Relaxed structures: Rb2NaRhCl6

Films of Rb2NaRhCl6 with (10-10) faces were cut to different thicknesses. Each has the bulk's composition, and bare surfaces. Indices refer to the conventional cell of the ordered crystal (P-3m1). The in-plane lattice was held at the bulk's, and all atoms relaxed.

Rb2NaRhCl6 (P-3m1), relaxed in PBEsol (GPAW):
{"group": "P-3m1", "cell": {"a": 6.943, "c": 6.635}, "sites": [["Cl", "6i", 0.1588, 0.3177, 0.2943], ["Na", "1a", 0, 0, 0], ["Rb", "2d", "1/3", "2/3", 0.6811], ["Rh", "1b", 0, 0, 0.5]]}

Rb2NaRhCl6 (P-3m1), relaxed in r2SCAN (VASP):
{"group": "P-3m1", "cell": {"a": 7.025, "c": 6.547}, "sites": [["Cl", "6i", 0.1587, 0.3174, 0.291], ["Na", "1a", 0, 0, 0], ["Rb", "2d", "1/3", "2/3", 0.6929], ["Rh", "1b", 0, 0, 0.5]]}

The (10-10) surface of Rb2NaRhCl6 (P-3m1), 6.0 Å film, relaxed in HSE06 (VASP):
10
Lattice="6.7159 0 0 0 7.1239 0 0 0 17.0085" pbc="T T F"
Cl 4.725 3.562 6.584
Rb 4.589 0 6.741
Cl 1.991 1.895 7.548
Cl 1.991 5.229 7.548
Na 0 3.562 8.504
Rh 3.358 3.562 8.504
Cl 4.725 1.895 9.46
Cl 4.725 5.229 9.46
Rb 2.127 0 10.267
Cl 1.991 3.562 10.424

The (10-10) surface of Rb2NaRhCl6 (P-3m1), 6.0 Å film, relaxed in PBEsol (GPAW):
10
Lattice="6.6346 0 0 0 6.9424 0 0 0 17.0085" pbc="T T F"
Cl 4.678 3.471 6.585
Rb 4.553 0 6.766
Cl 1.959 1.81 7.54
Cl 1.959 5.132 7.54
Na 0 3.471 8.504
Rh 3.317 3.471 8.504
Cl 4.676 1.81 9.469
Cl 4.676 5.132 9.469
Rb 2.082 0 10.242
Cl 1.956 3.471 10.424

The (10-10) surface of Rb2NaRhCl6 (P-3m1), 6.0 Å film, relaxed in r2SCAN (VASP):
10
Lattice="6.5471 0 0 0 7.0244 0 0 0 17.0085" pbc="T T F"
Cl 4.642 3.512 6.569
Rb 4.58 0 6.747
Cl 1.912 1.833 7.525
Cl 1.912 5.191 7.525
Na 0 3.512 8.504
Rh 3.274 3.512 8.504
Cl 4.635 1.833 9.483
Cl 4.635 5.191 9.483
Rb 1.967 0 10.261
Cl 1.905 3.512 10.44

The (10-10) surface of Rb2NaRhCl6 (P-3m1), 12.0 Å film, relaxed in HSE06 (VASP):
20
Lattice="6.7159 0 0 0 7.1239 0 0 0 23.0213" pbc="T T F"
Cl 4.742 3.562 6.474
Rb 4.596 0 6.68
Cl 2.026 1.884 7.469
Cl 2.026 5.24 7.469
Na 0.043 3.562 8.328
Rh 3.387 3.562 8.398
Cl 4.768 1.918 9.375
Cl 4.768 5.206 9.375
Cl 2.011 3.562 10.31
Rb 2.168 0 10.491
Rb 4.548 3.562 12.53
Cl 4.705 0 12.711
Cl 1.948 1.644 13.646
Cl 1.948 5.48 13.646
Rh 3.329 0 14.623
Na 6.673 0 14.693
Cl 4.69 1.678 15.552
Cl 4.69 5.446 15.552
Rb 2.12 3.562 16.341
Cl 1.974 0 16.547

The (10-10) surface of Rb2NaRhCl6 (P-3m1), 12.0 Å film, relaxed in PBEsol (GPAW):
20
Lattice="6.6346 0 0 0 6.9424 0 0 0 23.0213" pbc="T T F"
Cl 4.692 3.471 6.54
Rb 4.563 0 6.767
Cl 1.991 1.795 7.534
Cl 1.991 5.148 7.534
Na 0.04 3.471 8.402
Rh 3.344 3.471 8.466
Cl 4.717 1.831 9.449
Cl 4.717 5.111 9.449
Cl 1.975 3.471 10.377
Rb 2.123 0 10.506
Rb 4.511 3.471 12.515
Cl 4.66 0 12.644
Cl 1.917 1.64 13.572
Cl 1.917 5.302 13.572
Rh 3.29 0 14.555
Na 6.595 0 14.62
Cl 4.643 1.676 15.487
Cl 4.643 5.266 15.487
Rb 2.071 3.471 16.255
Cl 1.943 0 16.481

The (10-10) surface of Rb2NaRhCl6 (P-3m1), 12.0 Å film, relaxed in r2SCAN (VASP):
20
Lattice="6.5471 0 0 0 7.0244 0 0 0 23.0213" pbc="T T F"
Cl 4.645 3.512 6.507
Rb 4.581 0 6.722
Cl 1.932 1.818 7.498
Cl 1.932 5.206 7.498
Na 0.03 3.512 8.4
Rh 3.286 3.512 8.444
Cl 4.663 1.855 9.44
Cl 4.663 5.17 9.44
Cl 1.912 3.512 10.376
Rb 2.011 0 10.503
Rb 4.536 3.512 12.519
Cl 4.635 0 12.645
Cl 1.885 1.657 13.581
Cl 1.885 5.367 13.581
Rh 3.261 0 14.577
Na 6.517 0 14.622
Cl 4.615 1.694 15.524
Cl 4.615 5.33 15.524
Rb 1.966 3.512 16.299
Cl 1.902 0 16.515

The (10-10) surface of Rb2NaRhCl6 (P-3m1), 18.0 Å film, relaxed in HSE06 (VASP):
30
Lattice="6.7159 0 0 0 7.1239 0 0 0 29.0341" pbc="T T F"
Cl 4.769 3.562 6.398
Rb 4.62 0 6.602
Cl 2.051 1.884 7.389
Cl 2.051 5.24 7.389
Na 0.072 3.562 8.254
Rh 3.411 3.562 8.32
Cl 4.792 1.918 9.298
Cl 4.792 5.206 9.298
Cl 2.035 3.562 10.231
Rb 2.189 0 10.404
Rb 4.554 3.562 12.461
Cl 4.73 0 12.607
Cl 1.987 1.655 13.561
Cl 1.987 5.469 13.561
Na 0 0 14.517
Rh 3.358 0 14.517
Cl 4.729 1.655 15.473
Cl 4.729 5.469 15.473
Cl 1.986 0 16.428
Rb 2.162 3.562 16.573
Rb 4.527 0 18.63
Cl 4.681 3.562 18.803
Cl 1.924 1.918 19.736
Cl 1.924 5.206 19.736
Rh 3.304 3.562 20.714
Na 6.644 3.562 20.78
Cl 4.664 1.884 21.645
Cl 4.664 5.24 21.645
Rb 2.096 0 22.432
Cl 1.947 3.562 22.636

The (10-10) surface of Rb2NaRhCl6 (P-3m1), 18.0 Å film, relaxed in PBEsol (GPAW):
30
Lattice="6.6346 0 0 0 6.9424 0 0 0 29.0341" pbc="T T F"
Cl 4.711 3.471 6.519
Rb 4.581 0 6.746
Cl 2.009 1.795 7.512
Cl 2.009 5.148 7.512
Na 0.057 3.471 8.38
Rh 3.362 3.471 8.444
Cl 4.735 1.831 9.428
Cl 4.735 5.111 9.428
Cl 1.992 3.471 10.354
Rb 2.138 0 10.484
Rb 4.52 3.471 12.502
Cl 4.682 0 12.606
Cl 1.954 1.654 13.559
Cl 1.954 5.289 13.559
Na 0 0 14.517
Rh 3.317 0 14.517
Cl 4.681 1.654 15.476
Cl 4.681 5.289 15.476
Cl 1.953 0 16.428
Rb 2.115 3.471 16.532
Rb 4.496 0 18.55
Cl 4.642 3.471 18.68
Cl 1.9 1.831 19.606
Cl 1.9 5.111 19.606
Rh 3.273 3.471 20.59
Na 6.577 3.471 20.654
Cl 4.625 1.795 21.522
Cl 4.625 5.148 21.522
Rb 2.053 0 22.288
Cl 1.924 3.471 22.515

The (10-10) surface of Rb2NaRhCl6 (P-3m1), 18.0 Å film, relaxed in r2SCAN (VASP):
30
Lattice="6.5471 0 0 0 7.0244 0 0 0 29.0341" pbc="T T F"
Cl 4.668 3.512 6.457
Rb 4.604 0 6.676
Cl 1.955 1.817 7.45
Cl 1.955 5.207 7.45
Na 0.053 3.512 8.348
Rh 3.31 3.512 8.395
Cl 4.686 1.855 9.392
Cl 4.686 5.17 9.392
Cl 1.935 3.512 10.326
Rb 2.024 0 10.452
Rb 4.54 3.512 12.485
Cl 4.643 0 12.587
Cl 1.907 1.672 13.548
Cl 1.907 5.352 13.548
Na 0 0 14.517
Rh 3.274 0 14.517
Cl 4.64 1.672 15.486
Cl 4.64 5.352 15.486
Cl 1.904 0 16.447
Rb 2.007 3.512 16.549
Rb 4.523 0 18.582
Cl 4.612 3.512 18.708
Cl 1.862 1.855 19.642
Cl 1.862 5.17 19.642
Rh 3.237 3.512 20.639
Na 6.494 3.512 20.686
Cl 4.592 1.817 21.584
Cl 4.592 5.207 21.584
Rb 1.943 0 22.358
Cl 1.879 3.512 22.577
